Relaxed structures: Si0.0625Ge0.9375/Si0.8125Ge0.1875 on Si(001)

Each layer is strained to the substrate's lattice, and an alloy is one quasirandom cell.

A superlattice of the two layers (Ge54Si42), relaxed in r2SCAN:
96
Lattice="7.682 0 0 0 7.682 0 0 0 33.8364" pbc="T T T"
Ge 0.011 3.845 0.706
Ge 3.829 3.844 0.698
Ge 0.028 7.677 0.732
Ge 3.814 7.677 0.723
Ge 1.921 3.847 2.169
Ge 5.76 3.842 2.151
Si 1.922 7.675 2.161
Ge 5.76 7.681 2.16
Ge 1.921 1.891 3.583
Ge 5.761 1.922 3.607
Ge 1.922 5.791 3.595
Ge 5.761 5.76 3.61
Ge 0.005 1.917 5.05
Ge 3.836 1.917 5.051
Ge 0.004 5.765 5.061
Ge 3.838 5.765 5.057
Ge -0.001 0.007 6.515
Ge 3.841 0.002 6.508
Ge 0.004 3.834 6.51
Ge 3.837 3.839 6.504
Ge 1.924 0.006 7.963
Ge 5.758 0.007 7.963
Ge 1.924 3.835 7.965
Ge 5.758 3.835 7.964
Ge 1.948 1.92 9.431
Ge 5.734 1.916 9.435
Ge 1.92 5.762 9.405
Ge 5.761 5.767 9.41
Ge 0.003 1.916 10.86
Si 3.838 1.915 10.859
Ge 0.003 5.767 10.861
Ge 3.838 5.767 10.86
Ge 0.028 0.002 12.327
Ge 3.813 0.029 12.301
Ge 3.843 3.813 12.276
Ge 7.679 3.841 12.302
Si 1.927 0.007 13.745
Ge 5.756 0.005 13.742
Ge 1.926 3.836 13.737
Ge 5.755 3.837 13.75
Ge 1.923 1.899 15.176
Ge 5.759 1.915 15.204
Ge 1.929 5.784 15.158
Ge 5.753 5.768 15.194
Ge 0.007 1.917 16.649
Ge 0.013 5.766 16.631
Ge 3.828 5.767 16.644
Ge 3.834 1.917 16.652
Si 3.853 3.846 18.039
Si 7.671 3.847 18.034
Si 0.03 7.677 18.042
Si 3.81 7.679 18.047
Ge 1.921 3.842 19.43
Si 5.761 3.865 19.392
Si 1.921 7.681 19.431
Ge 5.761 7.657 19.401
Si 1.921 1.897 20.815
Ge 5.761 1.948 20.809
Si 5.761 5.736 20.8
Si 1.921 5.784 20.814
Si 0.023 1.92 22.186
Si 3.818 1.92 22.193
Si 3.847 5.76 22.165
Si 7.677 5.76 22.157
Si 0.003 3.848 23.523
Si 3.839 3.848 23.538
Si 3.847 7.674 23.537
Si 7.677 7.674 23.523
Si 5.77 -0.001 24.895
Si 5.77 3.841 24.894
Si 1.913 3.869 24.877
Si 1.913 7.654 24.877
Ge 1.895 1.925 26.25
Si 5.787 1.917 26.252
Si 1.896 5.758 26.25
Si 5.786 5.765 26.251
Si 0.002 5.761 27.631
Ge 3.838 5.761 27.632
Ge 3.869 1.921 27.662
Si 7.657 1.922 27.657
Si 7.657 3.849 29.002
Si 3.866 3.851 29.046
Si 0.022 7.675 28.997
Si 3.817 7.674 29.041
Ge 1.911 3.842 30.402
Si 5.771 3.872 30.399
Ge 5.77 7.649 30.387
Si 1.91 7.68 30.4
Si 1.912 1.895 31.784
Ge 5.769 1.939 31.794
Si 5.768 5.744 31.804
Si 1.914 5.785 31.785
Si 0.007 5.767 33.147
Si 3.833 5.766 33.135
Si 0.029 1.914 33.167
Si 3.811 1.913 33.152
